Relaxed surfaces of Zr2InN (P63/mmc)

Miller indices refer to the conventional cell with roughly a = 3.3 Å, c = 14.9 Å. A slab's termination, or an adsorbate's site, needn't be the most stable one. Unless it was free, the lattice is the bulk crystal's, which may come from another functional.

A (0001) slab (2 In, 2 N and 4 Zr atoms), relaxed in RPBE with the first 3 atoms held:
8
Lattice="3.3177 0 0 -1.6589 2.8732 0 0 0 27.5793" pbc="T T F"
In 0 1.915 12.53
Zr 1.659 0.958 15.05
N 0 0 16.304
Zr 0 1.915 7.54
N 0 0 8.777
Zr 1.659 0.958 10.001
Zr 0 1.915 17.566
In 1.659 0.958 20.135

A (0001) slab with CO added as an adsorbate (1 C, 6 In, 6 N, 1 O and 12 Zr atoms), relaxed in RPBE with the first 15 atoms held:
26
Lattice="0 5.7465 0 -4.9766 2.8732 0 0 0 27.5793" pbc="T T F"
In -1.659 0.958 6.194
In -3.318 3.831 6.194
In 0 3.831 6.194
Zr -3.318 1.915 8.763
Zr 0 1.915 8.763
Zr -1.659 4.789 8.763
N 0 0 10.025
N -1.659 2.873 10.025
N -3.318 5.746 10.025
Zr -1.659 0.958 11.28
Zr -3.318 3.831 11.28
Zr 0 3.831 11.28
In -3.318 1.915 13.8
In 0 1.915 13.8
In -1.659 4.789 13.8
Zr -1.651 0.963 16.257
Zr -3.329 3.833 16.341
Zr -0.004 3.82 16.341
N -1.673 2.832 17.567
N -3.285 5.765 17.55
N -0.042 5.755 17.567
Zr -1.68 4.857 18.844
Zr -3.269 7.609 18.844
Zr -0.136 1.837 18.948
C -1.588 0.999 20.193
O -2.73 6.086 20.513

A (0001) slab with CO added as an adsorbate (1 C, 6 In, 6 N, 1 O and 12 Zr atoms), relaxed in RPBE with the first 15 atoms held:
26
Lattice="0 5.7465 0 -4.9766 2.8732 0 0 0 27.5793" pbc="T T F"
In -1.659 0.958 6.194
In -3.318 3.831 6.194
In 0 3.831 6.194
Zr -3.318 1.915 8.763
Zr 0 1.915 8.763
Zr -1.659 4.789 8.763
N 0 0 10.025
N -1.659 2.873 10.025
N -3.318 5.746 10.025
Zr -1.659 0.958 11.28
Zr -3.318 3.831 11.28
Zr 0 3.831 11.28
In -3.318 1.915 13.8
In 0 1.915 13.8
In -1.659 4.789 13.8
Zr -3.298 3.818 16.328
Zr -4.955 6.694 16.328
Zr -1.694 0.978 16.356
N -0.005 0.003 17.437
N -1.664 2.849 17.586
N -3.299 5.763 17.586
Zr -4.951 4.737 18.793
Zr -1.601 4.792 18.793
Zr -3.461 1.998 18.987
C -4.948 2.857 20.205
O -1.149 0.663 20.381
